Relaxed surfaces of AgSb2Te3Cl (P21/m)

Miller indices refer to the conventional cell with roughly a = 8.6 Å, b = 4.3 Å, c = 12.0 Å, beta = 105.2°. A slab's termination, or an adsorbate's site, needn't be the most stable one. Unless it was free, the lattice is the bulk crystal's, which may come from another functional.

A (210) slab (6 Ag, 6 Cl, 12 Sb and 18 Te atoms), relaxed in r2SCAN with the first 14 atoms held:
42
Lattice="12.0436 0 0 -2.2404 11.792 0 0 0 21.3125" pbc="T T F"
Sb 2.462 1.448 10.239
Te 5.155 2.692 10.157
Te 1.771 4.837 10.191
Sb 10.732 5.092 10.167
Ag 4.532 5.978 10.158
Te 7.705 5.747 10.277
Cl -2.107 11.557 10.606
Cl 8.852 1.942 10.707
Te -0.961 7.752 11.035
Sb 6.523 0.259 11.074
Sb 8.056 8.407 11.145
Te 4.974 8.662 11.122
Ag 2.212 7.521 11.154
Te 1.589 10.807 11.156
Te 8.033 3.274 7.054
Te 10.73 6.295 7.06
Te 4.787 5.466 7.247
Sb 5.497 2.084 7.394
Sb 1.912 5.502 7.411
Ag 8.034 6.643 7.475
Cl 2.815 0.368 7.885
Te 2.085 8.24 7.922
Ag 5.568 7.905 8.063
Te 4.499 11.389 8.105
Cl 11.544 2.587 8.23
Sb -0.725 8.719 8.235
Sb 9.375 1.169 8.35
Te 7.837 9.344 8.376
Te 10.951 4.155 12.936
Sb 11.653 0.538 12.963
Sb 7.47 4.78 13.078
Cl 7.244 10.912 13.082
Te 2.245 2.11 13.208
Ag 1.177 5.594 13.25
Cl 6.17 1.339 13.428
Te 4.659 5.259 13.391
Ag -1.29 6.856 13.837
Sb 4.832 7.997 13.902
Sb 1.247 11.415 13.919
Te 1.958 8.033 14.066
Te 8.058 7.204 14.252
Te -1.289 10.225 14.258

A (210) slab (6 Ag, 6 Cl, 12 Sb and 18 Te atoms), relaxed in r2SCAN with the first 21 atoms held:
42
Lattice="12.0436 0 0 -2.2404 11.792 0 0 0 21.3125" pbc="T T F"
Te 8.033 3.274 5.804
Te 10.73 6.295 5.81
Te 4.787 5.466 5.997
Sb 5.497 2.084 6.144
Sb 1.912 5.502 6.161
Ag 8.034 6.643 6.225
Cl 2.815 0.368 6.635
Te 2.085 8.24 6.672
Ag 5.568 7.905 6.813
Te 4.499 11.389 6.855
Cl 11.544 2.587 6.98
Sb -0.725 8.719 6.985
Sb 9.375 1.169 7.1
Te 7.837 9.344 7.126
Te 5.155 2.692 8.907
Te 1.771 4.837 8.941
Sb 10.732 5.092 8.917
Ag 4.532 5.978 8.908
Sb 2.462 1.448 8.989
Te 7.705 5.747 9.027
Cl -2.107 11.557 9.356
Cl 8.985 1.955 9.396
Te -0.937 7.806 9.688
Sb 6.427 0.177 9.837
Sb 7.966 8.458 9.903
Te 1.558 10.752 9.899
Te 4.959 8.63 10.037
Ag 2.154 7.448 10.076
Sb 11.646 0.538 11.705
Te 10.915 4.204 11.704
Sb 7.477 4.748 11.81
Cl 7.225 10.916 11.832
Te 2.238 2.089 11.961
Ag 1.153 5.573 12.105
Cl 6.098 1.259 12.207
Te 4.66 5.201 12.201
Ag -1.272 6.975 12.529
Sb 1.23 11.386 12.672
Sb 4.86 7.914 12.798
Te 1.951 8.013 12.915
Te 8.048 7.173 12.99
Te -1.315 10.21 13.011

A (210) slab with CO added as an adsorbate (6 Ag, 1 C, 6 Cl, 1 O, 12 Sb and 18 Te atoms), relaxed in r2SCAN with the first 21 atoms held:
44
Lattice="-2.2404 11.792 0 -12.0436 0 0 0 0 21.3125" pbc="T T F"
Te -4.011 3.274 5.804
Te -1.314 6.295 5.81
Te -7.257 5.466 5.997
Sb -6.546 2.084 6.144
Sb -10.132 5.502 6.161
Ag -4.01 6.643 6.225
Cl -9.228 0.368 6.635
Te -9.958 8.24 6.672
Ag -6.476 7.905 6.813
Te -7.544 11.389 6.855
Cl -0.5 2.587 6.98
Sb -12.769 8.719 6.985
Sb -2.669 1.169 7.1
Te -4.207 9.344 7.126
Te -6.888 2.692 8.907
Te -10.273 4.837 8.941
Sb -1.312 5.092 8.917
Ag -7.511 5.978 8.908
Sb -9.582 1.448 8.989
Te -4.339 5.747 9.027
Cl -14.151 11.557 9.356
Cl -3.057 1.953 9.397
Te -12.98 7.803 9.702
Sb -5.605 0.18 9.838
Ag -9.86 7.542 9.948
Sb -4.032 8.453 9.901
Te -10.477 10.763 9.904
Te -7.06 8.65 10.017
Sb -0.382 0.528 11.72
Te -1.092 4.136 11.687
Sb -4.561 4.747 11.798
Ag -10.961 5.716 11.913
Cl -4.801 10.901 11.867
Te -9.799 2.098 11.957
Te -7.365 5.212 12.145
Cl -5.924 1.269 12.208
Sb -10.815 11.406 12.674
Sb -7.178 7.919 12.771
Te -3.899 7.172 12.928
Te -10.029 8.046 12.869
Te -13.35 10.212 12.986
Ag -1.326 6.279 13.421
C -12.587 6.806 15.295
O -12.276 7.122 16.333

A (210) slab with CO added as an adsorbate (6 Ag, 1 C, 6 Cl, 1 O, 12 Sb and 18 Te atoms), relaxed in r2SCAN with the first 21 atoms held:
44
Lattice="-2.2404 11.792 0 -12.0436 0 0 0 0 21.3125" pbc="T T F"
Te -4.011 3.274 5.804
Te -1.314 6.295 5.81
Te -7.257 5.466 5.997
Sb -6.546 2.084 6.144
Sb -10.132 5.502 6.161
Ag -4.01 6.643 6.225
Cl -9.228 0.368 6.635
Te -9.958 8.24 6.672
Ag -6.476 7.905 6.813
Te -7.544 11.389 6.855
Cl -0.5 2.587 6.98
Sb -12.769 8.719 6.985
Sb -2.669 1.169 7.1
Te -4.207 9.344 7.126
Te -6.888 2.692 8.907
Te -10.273 4.837 8.941
Sb -1.312 5.092 8.917
Ag -7.511 5.978 8.908
Sb -9.582 1.448 8.989
Te -4.339 5.747 9.027
Cl -14.151 11.557 9.356
Cl -3.049 1.955 9.403
Te -12.979 7.796 9.675
Sb -5.63 0.169 9.833
Sb -4.081 8.46 9.888
Te -10.5 10.747 9.89
Te -7.1 8.612 10.049
Ag -9.822 7.084 10.464
Sb -0.424 0.568 11.686
Te -1.182 4.359 11.75
Sb -4.514 4.741 11.81
Cl -4.824 10.928 11.848
Te -9.812 2.101 11.933
Cl -5.954 1.264 12.206
Te -7.359 5.185 12.228
Ag -13.259 7.187 12.545
Sb -10.817 11.395 12.659
Sb -7.118 7.898 12.813
Ag -10.997 5.506 12.854
Te -4.013 7.187 12.987
Te -10.137 8.11 13.011
Te -13.383 10.263 13.03
C -10.134 4.483 14.575
O -9.798 4.172 15.607
